Relaxed structures from a DFT study of Al on Si's site at the quadruple Shockley stacking fault (4,4) on (0001) in SiC (P63mc); 4H polytype

They can include metastable forms, forms that only their symmetry keeps from distorting, and reference structures, such as a clean host or a free molecule. Many lattices were held, and may come from another functional. Learned potentials proposed many of the starting structures, and made any amorphous part.

A periodic cell with the fault and a point defect at one site (1 Al, 144 C and 143 Si atoms, charge -1), relaxed in r2SCAN:
288
Lattice="9.2277 -5.3276 0 0 10.6552 0 0 0 30.1986" pbc="T T T"
Si 4.615 -2.664 0.008
Si 7.691 -2.664 0.009
Si 0.001 -0.001 0.009
Si 3.077 -0.001 0.009
Si 6.153 -0.001 0.009
Si 1.539 2.663 0.009
Si 4.615 2.663 0.009
Si 7.691 2.663 0.008
Si 0.001 5.327 0.009
Si 3.077 5.327 0.009
Si 6.153 5.327 0.008
Si 1.539 7.991 0.009
C 4.615 -2.664 1.9
C 7.691 -2.664 1.9
C 0.001 -0.001 1.9
C 3.077 -0.001 1.9
C 6.153 -0.001 1.9
C 1.539 2.663 1.9
C 4.615 2.663 1.9
C 7.691 2.663 1.9
C 0.001 5.327 1.9
C 3.077 5.327 1.9
C 6.153 5.327 1.9
C 1.539 7.991 1.9
Si 6.153 -3.552 2.527
Si 1.539 -0.888 2.527
Si 4.615 -0.888 2.527
Si 7.691 -0.888 2.527
Si 0.001 1.775 2.527
Si 3.077 1.775 2.527
Si 6.153 1.775 2.527
Si 1.539 4.439 2.527
Si 4.615 4.439 2.527
Si 7.691 4.439 2.527
Si 0.001 7.103 2.527
Si 3.077 7.103 2.527
C 6.153 -3.552 4.41
C 1.539 -0.888 4.409
C 4.615 -0.888 4.409
C 7.691 -0.888 4.41
C 0.001 1.775 4.409
C 3.077 1.775 4.41
C 6.153 1.775 4.409
C 1.539 4.439 4.41
C 4.614 4.439 4.409
C 7.691 4.439 4.41
C 0.001 7.103 4.41
C 3.077 7.103 4.41
Si 7.691 -4.44 5.046
Si 3.077 -1.776 5.045
Si 6.153 -1.776 5.046
Si 1.539 0.888 5.046
Si 4.615 0.888 5.046
Si 7.691 0.887 5.046
Si 0.001 3.551 5.045
Si 3.077 3.551 5.046
Si 6.152 3.551 5.045
Si 1.539 6.215 5.046
Si 4.615 6.215 5.046
Si 0.001 8.879 5.046
C 7.69 -4.44 6.933
C 3.077 -1.775 6.931
C 6.153 -1.776 6.933
C 1.539 0.888 6.933
C 4.614 0.888 6.933
C 7.691 0.888 6.933
C 0.002 3.551 6.932
C 3.077 3.551 6.933
C 6.152 3.551 6.931
C 1.539 6.215 6.933
C 4.614 6.215 6.933
C 0.001 8.879 6.933
Si 6.153 -3.552 7.565
Si 1.539 -0.888 7.565
Si 4.614 -0.888 7.565
Si 7.692 -0.889 7.563
Si 0.001 1.776 7.565
Si 3.077 1.776 7.566
Si 6.152 1.776 7.565
Si 1.539 4.439 7.565
Si 4.614 4.439 7.565
Si 7.689 4.438 7.563
Si 0.001 7.103 7.565
Si 3.077 7.105 7.563
C 6.152 -3.552 9.446
C 1.538 -0.887 9.444
C 4.614 -0.887 9.444
C 7.693 -0.89 9.441
C 0.001 1.775 9.444
C 3.076 1.776 9.445
C 6.152 1.775 9.444
C 1.539 4.439 9.444
C 4.613 4.439 9.444
C 7.687 4.438 9.441
C 0 7.103 9.446
C 3.076 7.107 9.441
Si 4.614 -2.662 10.079
Si 7.692 -2.665 10.079
Si 3.076 0.001 10.084
Si 6.156 -0.002 10.075
Si 1.539 2.663 10.083
Si 4.613 2.663 10.083
Si 7.688 2.663 10.079
Si 0.002 5.326 10.079
Si 3.076 5.332 10.075
Si 6.15 5.326 10.079
Si 9.224 5.325 10.075
Si 1.538 7.993 10.079
C 6.16 -0.005 11.947
C 3.076 5.337 11.947
C 9.219 5.323 11.947
C 4.614 -2.661 11.96
C 7.692 -2.666 11.96
C 3.076 0.002 11.961
C 1.539 2.663 11.961
C 4.612 2.663 11.961
C 7.687 2.662 11.96
C 0.003 5.327 11.96
C 6.149 5.327 11.96
C 1.537 7.995 11.96
Si 3.076 -1.77 12.594
Si 6.156 -1.775 12.592
Si 1.528 0.882 12.601
Si 4.624 0.882 12.601
Si 7.691 0.884 12.592
Si 0.005 3.549 12.594
Si 6.147 3.549 12.594
Si 3.076 3.564 12.601
Si 9.224 3.552 12.592
Si 1.54 6.219 12.592
Si 4.612 6.219 12.592
Si 7.688 6.212 12.592
C 1.467 0.848 14.447
C 4.684 0.847 14.447
C 3.076 3.634 14.447
C 3.076 -1.771 14.477
C 6.162 -1.787 14.476
C 7.704 0.885 14.476
C 0.004 3.55 14.476
C 6.147 3.55 14.476
C 9.217 3.541 14.476
C 1.533 6.23 14.476
C 4.618 6.23 14.476
C 7.675 6.212 14.476
Si 6.152 -3.552 15.103
Si 1.524 -0.879 15.096
Si 4.627 -0.879 15.096
Si 7.695 -0.891 15.102
Si 0.001 1.761 15.096
Al 3.076 1.776 15.109
Si 6.15 1.761 15.096
Si 1.552 4.447 15.096
Si 4.599 4.447 15.096
Si 7.683 4.436 15.102
Si 0 7.104 15.103
Si 3.076 7.111 15.102
C 6.151 -3.552 17.001
C 1.536 -0.886 16.999
C 4.615 -0.886 16.999
C 7.69 -0.888 17
C 0 1.774 16.999
C 6.151 1.774 17
C 1.54 4.44 16.999
C 4.611 4.44 17
C 7.688 4.439 17
C 0 7.104 17.001
C 3.075 7.105 17
C 3.076 1.776 17.09
Si 7.692 -4.439 17.618
Si 3.075 -1.771 17.614
Si 6.15 -1.774 17.618
Si 1.548 0.894 17.63
Si 4.603 0.894 17.63
Si 7.687 0.889 17.618
Si 0.004 3.55 17.614
Si 3.075 3.539 17.63
Si 6.148 3.55 17.614
Si 1.538 6.213 17.618
Si 4.612 6.213 17.618
Si 0.001 8.882 17.619
C 3.076 -1.774 19.512
C 6.153 -1.776 19.514
C 1.529 0.883 19.529
C 4.622 0.883 19.529
C 7.69 0.887 19.514
C 0.001 3.551 19.512
C 3.076 3.562 19.529
C 6.15 3.551 19.512
C 9.226 3.552 19.514
C 1.539 6.217 19.514
C 4.613 6.217 19.514
C 7.688 6.214 19.514
Si 4.614 -2.662 20.133
Si 7.691 -2.664 20.133
Si 3.076 0.002 20.137
Si 6.154 -0.001 20.14
Si 1.539 2.663 20.137
Si 4.612 2.663 20.137
Si 7.688 2.663 20.133
Si 0.001 5.327 20.132
Si 3.076 5.33 20.14
Si 6.15 5.327 20.133
Si 9.225 5.327 20.14
Si 1.538 7.993 20.133
C 4.614 -2.663 22.028
C 7.69 -2.664 22.028
C 3.076 -0.001 22.033
C 6.155 -0.002 22.034
C 1.537 2.664 22.033
C 4.614 2.664 22.033
C 7.689 2.663 22.028
C 0.001 5.327 22.028
C 3.076 5.331 22.034
C 6.151 5.327 22.028
C 9.224 5.325 22.034
C 1.538 7.992 22.028
Si 6.152 -3.552 22.648
Si 0 7.103 22.648
Si 1.537 -0.888 22.651
Si 4.615 -0.888 22.651
Si 7.692 -0.889 22.651
Si 0 1.775 22.651
Si 3.076 1.776 22.651
Si 6.152 1.775 22.651
Si 1.538 4.44 22.651
Si 4.613 4.44 22.651
Si 7.688 4.438 22.651
Si 3.076 7.106 22.651
C 6.152 -3.552 24.541
C 1.538 -0.889 24.543
C 4.614 -0.889 24.543
C 7.691 -0.889 24.543
C 0 1.775 24.543
C 3.076 1.775 24.544
C 6.152 1.775 24.543
C 1.538 4.44 24.543
C 4.614 4.44 24.543
C 7.689 4.439 24.543
C 0 7.103 24.541
C 3.076 7.104 24.543
Si 7.69 -4.44 25.17
Si 3.076 -1.776 25.171
Si 6.153 -1.776 25.17
Si 1.538 0.887 25.17
Si 4.614 0.887 25.17
Si 7.69 0.887 25.17
Si 0.001 3.551 25.171
Si 3.076 3.552 25.17
Si 6.152 3.551 25.171
Si 1.538 6.215 25.17
Si 4.614 6.216 25.17
Si 0 8.879 25.17
C 7.69 -4.44 27.065
C 3.076 -1.776 27.066
C 6.153 -1.777 27.065
C 1.539 0.887 27.066
C 4.615 0.887 27.066
C 7.691 0.887 27.065
C 0.001 3.551 27.066
C 3.077 3.551 27.065
C 6.152 3.551 27.066
C 1.539 6.215 27.065
C 4.615 6.215 27.065
C 0 8.879 27.065
Si 6.152 -3.552 27.688
Si 1.538 -0.889 27.688
Si 4.615 -0.889 27.688
Si 7.69 -0.889 27.688
Si 0.001 1.775 27.688
Si 3.076 1.775 27.688
Si 6.152 1.775 27.688
Si 1.539 4.439 27.688
Si 4.614 4.439 27.688
Si 7.69 4.439 27.688
Si 0.001 7.103 27.688
Si 3.077 7.103 27.688
C 6.153 -3.552 29.575
C 1.539 -0.889 29.575
C 4.615 -0.889 29.575
C 7.691 -0.889 29.575
C 0.001 1.775 29.575
C 3.077 1.775 29.575
C 6.153 1.775 29.575
C 1.539 4.439 29.575
C 4.615 4.439 29.575
C 7.691 4.439 29.575
C 0.001 7.103 29.575
C 3.077 7.103 29.575

A periodic cell with the fault and a point defect at one site (1 Al, 144 C and 143 Si atoms, charge -1), relaxed in r2SCAN:
288
Lattice="9.2277 -5.3276 0 0 10.6552 0 0 0 30.1986" pbc="T T T"
Si 4.614 -2.665 0.008
Si 7.69 -2.665 0.008
Si 0 -0.001 0.007
Si 3.076 -0.001 0.007
Si 6.152 -0.001 0.008
Si 1.538 2.663 0.007
Si 4.614 2.663 0.008
Si 7.69 2.663 0.008
Si 0 5.326 0.008
Si 3.076 5.327 0.008
Si 6.152 5.326 0.008
Si 1.538 7.99 0.008
C 4.615 -2.665 1.901
C 7.69 -2.665 1.901
C 0.001 -0.001 1.901
C 3.077 -0.001 1.901
C 6.152 -0.001 1.901
C 1.539 2.663 1.901
C 4.614 2.663 1.901
C 7.69 2.663 1.901
C 0.001 5.327 1.901
C 3.077 5.327 1.901
C 6.152 5.327 1.901
C 1.539 7.99 1.901
Si 6.152 -3.553 2.526
Si 1.539 -0.889 2.525
Si 4.614 -0.889 2.526
Si 7.69 -0.889 2.525
Si 0.001 1.775 2.525
Si 3.077 1.775 2.526
Si 6.152 1.775 2.526
Si 1.539 4.439 2.526
Si 4.615 4.439 2.526
Si 7.69 4.439 2.525
Si 0.001 7.103 2.526
Si 3.077 7.103 2.526
C 6.152 -3.552 4.411
C 1.539 -0.889 4.41
C 4.614 -0.889 4.41
C 7.69 -0.889 4.41
C 0.001 1.775 4.41
C 3.076 1.775 4.41
C 6.152 1.775 4.41
C 1.539 4.439 4.41
C 4.614 4.439 4.411
C 7.69 4.439 4.41
C 0.001 7.103 4.41
C 3.077 7.103 4.41
Si 7.691 -4.44 5.044
Si 3.077 -1.777 5.044
Si 6.152 -1.777 5.044
Si 1.539 0.887 5.044
Si 4.614 0.887 5.044
Si 7.69 0.887 5.044
Si 0.001 3.551 5.044
Si 3.076 3.551 5.044
Si 6.153 3.551 5.044
Si 1.539 6.215 5.044
Si 4.614 6.215 5.044
Si 0.001 8.879 5.044
C 7.69 -4.44 6.934
C 3.077 -1.776 6.934
C 6.152 -1.776 6.934
C 1.539 0.887 6.934
C 4.614 0.887 6.934
C 7.69 0.887 6.933
C 0.001 3.551 6.934
C 3.076 3.551 6.934
C 6.152 3.551 6.934
C 1.539 6.215 6.934
C 4.614 6.215 6.934
C 0.001 8.879 6.934
Si 6.152 -3.553 7.563
Si 1.539 -0.888 7.563
Si 4.614 -0.888 7.563
Si 7.69 -0.889 7.563
Si 0.001 1.775 7.563
Si 3.076 1.775 7.563
Si 6.152 1.775 7.563
Si 1.538 4.439 7.563
Si 4.614 4.439 7.563
Si 7.69 4.439 7.563
Si 0 7.103 7.563
Si 3.076 7.103 7.563
C 6.152 -3.552 9.444
C 1.539 -0.888 9.445
C 4.614 -0.888 9.445
C 7.691 -0.888 9.444
C 0.001 1.776 9.445
C 3.076 1.776 9.445
C 6.152 1.775 9.444
C 1.538 4.439 9.445
C 4.614 4.439 9.444
C 7.69 4.439 9.445
C 0 7.104 9.444
C 3.076 7.104 9.444
Si 4.615 -2.664 10.077
Si 7.69 -2.664 10.078
Si 0.001 0 10.08
Si 3.076 0 10.08
Si 6.153 -0.001 10.077
Si 1.538 2.663 10.079
Si 4.614 2.663 10.078
Si 7.69 2.663 10.077
Si 0.001 5.328 10.077
Si 3.076 5.328 10.077
Si 6.152 5.327 10.077
Si 1.538 7.991 10.078
C 4.616 -2.665 11.956
C 7.69 -2.664 11.958
C 0.001 0 11.96
C 3.076 0 11.96
C 6.154 -0.001 11.956
C 1.538 2.663 11.96
C 4.614 2.663 11.958
C 7.689 2.663 11.956
C 0.001 5.329 11.956
C 3.076 5.329 11.956
C 6.151 5.326 11.956
C 1.539 7.992 11.958
Si 3.078 -1.777 12.592
Si 6.153 -1.777 12.592
Si 1.539 0.888 12.603
Si 4.616 0.886 12.591
Si 7.69 0.888 12.591
Si 0.001 3.553 12.591
Si 3.076 3.553 12.591
Si 6.151 3.551 12.592
Si 9.227 3.551 12.591
Si 1.539 6.216 12.592
Si 4.614 6.215 12.591
Si 7.689 6.214 12.591
C 3.081 -1.779 14.466
C 6.154 -1.777 14.473
C 1.538 0.887 14.482
C 4.619 0.885 14.466
C 7.69 0.888 14.471
C 9.224 3.548 14.466
C 0 3.556 14.465
C 3.077 3.556 14.466
C 6.151 3.551 14.473
C 1.539 6.216 14.473
C 4.614 6.215 14.471
C 7.686 6.213 14.465
Si 9.218 -3.546 15.118
Si 4.613 -0.888 15.108
Si 7.691 -0.887 15.111
Si 3.087 1.781 15.118
Si 6.153 1.774 15.111
Si 1.538 4.437 15.108
Si 4.614 4.44 15.111
Si 7.692 4.44 15.108
Si -0.001 7.103 15.111
Si 3.078 7.103 15.111
Si 6.152 7.102 15.111
Si 1.538 9.755 15.119
C 9.153 -3.509 16.967
C 4.611 -0.887 16.997
C 7.681 -0.876 17
C 3.152 1.818 16.967
C 6.168 1.777 17
C 9.222 1.761 17
C 1.538 4.435 16.997
C 7.694 4.441 16.997
C 4.624 4.451 17
C 3.082 7.088 17
C 6.137 7.105 17.001
C 1.539 9.68 16.968
Si 7.691 -4.427 17.613
Si 6.148 -1.774 17.619
Si 9.217 -1.784 17.613
Al 1.539 0.887 17.615
Si 4.614 0.901 17.613
Si 7.69 0.887 17.623
Si 3.088 3.543 17.613
Si 6.157 3.554 17.619
Si 1.538 6.209 17.619
Si 4.614 6.215 17.623
Si 0.013 8.873 17.613
Si 3.064 8.872 17.613
C 7.691 -4.441 19.512
C 3.076 -1.776 19.512
C 6.152 -1.777 19.511
C 4.614 0.886 19.511
C 7.69 0.887 19.515
C 0.001 3.551 19.512
C 3.076 3.55 19.511
C 6.153 3.551 19.512
C 1.538 6.214 19.512
C 4.614 6.214 19.515
C 0 8.879 19.512
C 1.538 0.887 19.597
Si 4.611 -2.663 20.133
Si 7.693 -2.666 20.131
Si 0.012 0.006 20.142
Si 3.065 0.006 20.142
Si 6.149 0 20.132
Si 1.538 2.649 20.142
Si 4.612 2.661 20.131
Si 7.693 2.665 20.133
Si 0.001 5.323 20.133
Si 3.076 5.323 20.133
Si 6.156 5.328 20.133
Si 1.538 7.993 20.131
C 4.615 -2.665 22.029
C 7.691 -2.665 22.028
C 3.085 -0.006 22.042
C 6.153 -0.002 22.029
C 1.539 2.673 22.042
C 4.614 2.662 22.028
C 7.689 2.663 22.029
C 0.001 5.328 22.029
C 3.076 5.327 22.029
C 6.152 5.325 22.029
C 9.22 5.321 22.043
C 1.538 7.991 22.028
Si 7.691 -0.89 22.647
Si 6.151 1.774 22.647
Si 4.613 4.438 22.647
Si 0 7.103 22.647
Si 3.076 7.103 22.647
Si 6.153 7.101 22.647
Si 1.539 -0.888 22.651
Si 4.616 -0.89 22.654
Si 0.002 1.774 22.651
Si 3.075 1.774 22.651
Si 1.538 4.441 22.654
Si 7.688 4.437 22.654
C 4.617 -0.891 24.547
C 7.691 -0.89 24.542
C 0 1.775 24.545
C 3.077 1.775 24.546
C 6.152 1.774 24.542
C 1.538 4.442 24.547
C 4.614 4.438 24.542
C 7.687 4.437 24.547
C 0 7.103 24.542
C 3.076 7.103 24.542
C 6.153 7.102 24.542
C 1.538 9.765 24.545
Si 3.077 -1.777 25.17
Si 6.154 -1.778 25.17
Si 1.538 0.886 25.17
Si 4.614 0.886 25.17
Si 7.69 0.887 25.168
Si 6.151 3.55 25.17
Si 0.001 3.551 25.17
Si 3.076 3.551 25.169
Si 1.538 6.216 25.17
Si 4.614 6.214 25.168
Si 7.69 6.214 25.17
Si 0 8.878 25.17
C 6.153 -1.778 27.067
C 1.538 0.887 27.067
C 4.614 0.886 27.067
C 7.69 0.887 27.066
C 6.151 3.55 27.067
C 0 3.551 27.067
C 3.076 3.551 27.067
C 1.538 6.215 27.067
C 4.614 6.214 27.066
C 7.69 6.214 27.067
C 0 8.878 27.067
C 3.076 8.878 27.067
Si 4.614 -0.89 27.687
Si 7.69 -0.889 27.687
Si 0 1.775 27.687
Si 3.076 1.775 27.687
Si 6.152 1.774 27.687
Si 1.538 4.439 27.687
Si 4.614 4.438 27.687
Si 7.69 4.438 27.687
Si 0 7.102 27.687
Si 3.076 7.102 27.687
Si 6.152 7.102 27.687
Si 1.538 9.766 27.687
C 6.152 -3.553 29.576
C 1.538 -0.889 29.576
C 4.615 -0.889 29.576
C 7.69 -0.889 29.576
C 0 1.775 29.576
C 3.077 1.775 29.576
C 6.152 1.775 29.576
C 1.539 4.439 29.576
C 4.614 4.439 29.576
C 7.69 4.438 29.576
C 0 7.102 29.576
C 3.077 7.102 29.576

A periodic cell with the fault and a point defect at one site (1 Al, 144 C and 143 Si atoms, charge -1), relaxed in r2SCAN:
288
Lattice="9.2277 -5.3276 0 0 10.6552 0 0 0 30.1986" pbc="T T T"
Si 4.614 -2.664 0.008
Si 7.69 -2.664 0.008
Si 0 -0.001 0.009
Si 3.076 -0.001 0.008
Si 6.152 -0.001 0.008
Si 1.538 2.663 0.008
Si 4.614 2.663 0.008
Si 7.69 2.663 0.008
Si 0 5.327 0.008
Si 3.076 5.327 0.008
Si 6.152 5.327 0.008
Si 1.538 7.991 0.009
C 4.614 -2.664 1.897
C 7.69 -2.664 1.898
C 0 -0.001 1.898
C 3.076 0 1.898
C 6.152 -0.001 1.897
C 1.538 2.663 1.898
C 4.614 2.663 1.898
C 7.69 2.663 1.897
C 0 5.327 1.897
C 3.076 5.327 1.897
C 6.152 5.327 1.897
C 1.538 7.991 1.898
Si 6.152 -3.553 2.526
Si 1.538 -0.888 2.527
Si 4.614 -0.888 2.527
Si 7.69 -0.888 2.526
Si 0 1.775 2.527
Si 3.076 1.775 2.527
Si 6.152 1.775 2.526
Si 1.538 4.439 2.527
Si 4.614 4.439 2.527
Si 7.69 4.439 2.527
Si 0 7.103 2.526
Si 3.076 7.103 2.527
C 6.152 -3.553 4.407
C 1.538 -0.888 4.408
C 4.615 -0.888 4.408
C 7.691 -0.888 4.407
C 0 1.775 4.408
C 3.076 1.776 4.408
C 6.152 1.775 4.407
C 1.538 4.44 4.408
C 4.613 4.44 4.407
C 7.689 4.439 4.408
C 0 7.104 4.407
C 3.077 7.104 4.407
Si 7.69 -4.44 5.046
Si 3.076 -1.776 5.046
Si 6.154 -1.777 5.044
Si 1.538 0.888 5.048
Si 4.614 0.888 5.046
Si 7.69 0.888 5.046
Si 0 3.551 5.046
Si 3.076 3.551 5.046
Si 6.15 3.551 5.045
Si 1.538 6.217 5.044
Si 4.614 6.215 5.046
Si 0 8.879 5.046
C 7.691 -4.44 6.932
C 3.077 -1.775 6.932
C 6.155 -1.778 6.929
C 1.538 0.888 6.933
C 4.614 0.887 6.932
C 7.69 0.888 6.933
C 6.149 3.55 6.929
C 0.001 3.552 6.932
C 3.075 3.552 6.932
C 1.538 6.219 6.929
C 4.614 6.215 6.933
C 0 8.88 6.932
Si 6.154 -3.553 7.565
Si 1.538 -0.887 7.569
Si 4.618 -0.89 7.561
Si 7.692 -0.889 7.565
Si 0.001 1.775 7.57
Si 3.075 1.775 7.57
Si 6.15 1.775 7.565
Si 1.538 4.444 7.561
Si 4.612 4.438 7.565
Si 7.686 4.437 7.561
Si 0 7.105 7.565
Si 3.076 7.105 7.565
C 1.538 -0.886 9.447
C 4.623 -0.893 9.432
C 7.693 -0.889 9.446
C 0.002 1.775 9.447
C 3.075 1.775 9.447
C 6.15 1.774 9.446
C 1.538 4.449 9.432
C 4.611 4.439 9.446
C 7.682 4.435 9.432
C -0.001 7.106 9.446
C 3.077 7.107 9.446
C 6.154 7.101 9.446
Si 4.618 -2.663 10.078
Si 7.695 -2.667 10.08
Si 3.087 -0.006 10.087
Si 6.154 -0.004 10.079
Si 1.538 2.676 10.087
Si 4.609 2.661 10.08
Si 7.686 2.664 10.078
Si 0.003 5.331 10.078
Si 3.074 5.331 10.078
Si 6.151 5.324 10.079
Si 9.217 5.322 10.087
Si 1.538 7.997 10.08
C 3.146 -0.041 11.933
C 1.538 2.745 11.933
C 9.158 5.287 11.933
C 7.694 -2.666 11.963
C 6.166 -0.003 11.964
C 9.224 0.014 11.963
C 4.61 2.662 11.963
C 7.68 2.653 11.963
C 3.08 5.342 11.963
C 6.138 5.324 11.964
C 1.538 7.996 11.963
C 4.624 7.981 11.964
Si 3.088 -1.767 12.578
Si 6.158 -1.779 12.585
Al 1.538 0.888 12.589
Si 4.613 0.874 12.578
Si 7.69 0.888 12.586
Si 6.146 3.548 12.585
Si 0.013 3.558 12.578
Si 3.063 3.558 12.578
Si 9.216 3.56 12.578
Si 1.538 6.222 12.585
Si 4.614 6.215 12.586
Si 7.691 6.201 12.578
C 7.69 -4.44 14.477
C 3.076 -1.775 14.477
C 6.152 -1.776 14.478
C 4.613 0.888 14.477
C 7.69 0.888 14.478
C 0 3.551 14.477
C 3.075 3.551 14.477
C 6.151 3.551 14.478
C 1.538 6.216 14.478
C 4.614 6.216 14.478
C 0 8.88 14.477
C 1.538 0.888 14.568
Si 6.155 -3.554 15.102
Si 1.538 -0.876 15.113
Si 4.612 -0.887 15.102
Si 7.693 -0.89 15.101
Si 0.01 1.77 15.113
Si 3.066 1.77 15.113
Si 6.149 1.774 15.101
Si 1.538 4.437 15.102
Si 4.611 4.438 15.102
Si 7.692 4.441 15.102
Si 0 7.107 15.102
Si 3.076 7.107 15.101
C 6.15 -3.551 17.002
C 9.218 -3.547 17.016
C 4.613 -0.887 17.003
C 7.689 -0.887 17.002
C 3.085 1.781 17.016
C 6.153 1.776 17.002
C 1.538 4.438 17.003
C 4.614 4.441 17.002
C 7.69 4.44 17.003
C -0.001 7.102 17.002
C 3.076 7.102 17.002
C 1.538 9.757 17.016
Si 7.688 -4.438 17.625
Si 6.151 -1.775 17.62
Si 9.225 -1.776 17.625
Si 1.538 0.888 17.616
Si 4.615 0.89 17.624
Si 7.69 0.888 17.62
Si 3.078 3.552 17.624
Si 6.152 3.552 17.62
Si 1.538 6.214 17.62
Si 4.613 6.216 17.62
Si 0.001 8.877 17.624
Si 3.075 8.878 17.624
C 3.077 -1.777 19.518
C 6.152 -1.776 19.514
C 1.538 0.888 19.515
C 4.615 0.887 19.518
C 7.69 0.888 19.514
C 0 3.554 19.518
C 3.076 3.554 19.518
C 6.151 3.551 19.514
C 9.226 3.55 19.518
C 1.538 6.216 19.514
C 4.614 6.215 19.514
C 7.688 6.214 19.518
Si 4.614 -2.664 20.137
Si 7.69 -2.664 20.137
Si 0 0 20.136
Si 3.075 0 20.136
Si 6.152 -0.001 20.137
Si 1.538 2.663 20.136
Si 4.613 2.663 20.137
Si 7.689 2.663 20.137
Si 0 5.328 20.137
Si 3.075 5.328 20.137
Si 6.151 5.327 20.137
Si 1.538 7.991 20.137
C 4.614 -2.665 22.03
C 7.689 -2.664 22.029
C 0 0 22.029
C 3.076 -0.001 22.029
C 6.152 -0.001 22.029
C 1.538 2.663 22.029
C 4.613 2.663 22.029
C 7.689 2.663 22.029
C 0 5.328 22.029
C 3.076 5.328 22.029
C 6.151 5.327 22.029
C 1.538 7.991 22.029
Si 6.152 -3.552 22.651
Si 1.538 -0.888 22.651
Si 4.614 -0.888 22.651
Si 7.69 -0.888 22.652
Si 0 1.775 22.651
Si 3.075 1.775 22.651
Si 6.151 1.775 22.651
Si 1.538 4.439 22.651
Si 4.613 4.439 22.651
Si 7.689 4.439 22.651
Si 0 7.103 22.651
Si 3.076 7.103 22.652
C 6.152 -3.552 24.541
C 1.538 -0.889 24.541
C 4.614 -0.889 24.541
C 7.69 -0.889 24.541
C 0 1.775 24.541
C 3.076 1.775 24.541
C 6.151 1.775 24.541
C 1.538 4.439 24.541
C 4.613 4.439 24.541
C 7.69 4.439 24.541
C 0 7.103 24.541
C 3.076 7.103 24.541
Si 7.69 -4.44 25.17
Si 3.076 -1.777 25.17
Si 6.152 -1.776 25.17
Si 1.538 0.887 25.17
Si 4.614 0.887 25.17
Si 7.689 0.887 25.17
Si 0 3.551 25.17
Si 3.076 3.551 25.17
Si 6.152 3.551 25.17
Si 1.538 6.215 25.17
Si 4.614 6.215 25.17
Si 0 8.879 25.17
C 7.69 -4.44 27.063
C 3.076 -1.777 27.063
C 6.152 -1.777 27.063
C 1.538 0.887 27.063
C 4.614 0.887 27.063
C 7.69 0.887 27.063
C 0 3.551 27.063
C 3.076 3.551 27.063
C 6.152 3.551 27.063
C 1.538 6.215 27.063
C 4.614 6.215 27.063
C 0 8.879 27.064
Si 6.152 -3.552 27.688
Si 1.538 -0.889 27.688
Si 4.614 -0.889 27.688
Si 7.69 -0.889 27.688
Si 0 1.775 27.688
Si 3.076 1.775 27.688
Si 6.152 1.775 27.688
Si 1.538 4.439 27.688
Si 4.614 4.439 27.688
Si 7.69 4.439 27.688
Si 0 7.103 27.688
Si 3.076 7.103 27.688
C 6.152 -3.552 29.573
C 1.538 -0.889 29.573
C 4.614 -0.889 29.573
C 7.69 -0.889 29.573
C 0 1.775 29.573
C 3.076 1.775 29.573
C 6.152 1.775 29.573
C 1.538 4.439 29.573
C 4.614 4.439 29.573
C 7.69 4.439 29.573
C 0 7.103 29.573
C 3.076 7.103 29.573
